Relaxed crystal structures

Sc4Ta2W2Co11 (R-3m), relaxed in r2SCAN:
{"group": "R-3m", "cell": {"a": 4.863, "c": 38.264}, "sites": [["W", "6c", 0, 0, 0.0313], ["Ta", "6c", 0, 0, 0.3332], ["Sc", "6c", 0, 0, 0.1029], ["Sc", "6c", 0, 0, 0.4605], ["Co", "6c", 0, 0, 0.2197], ["Co", "18h", 0.4989, 0.5011, 0.0617], ["Co", "9d", 0.5, 0, 0.5]]}
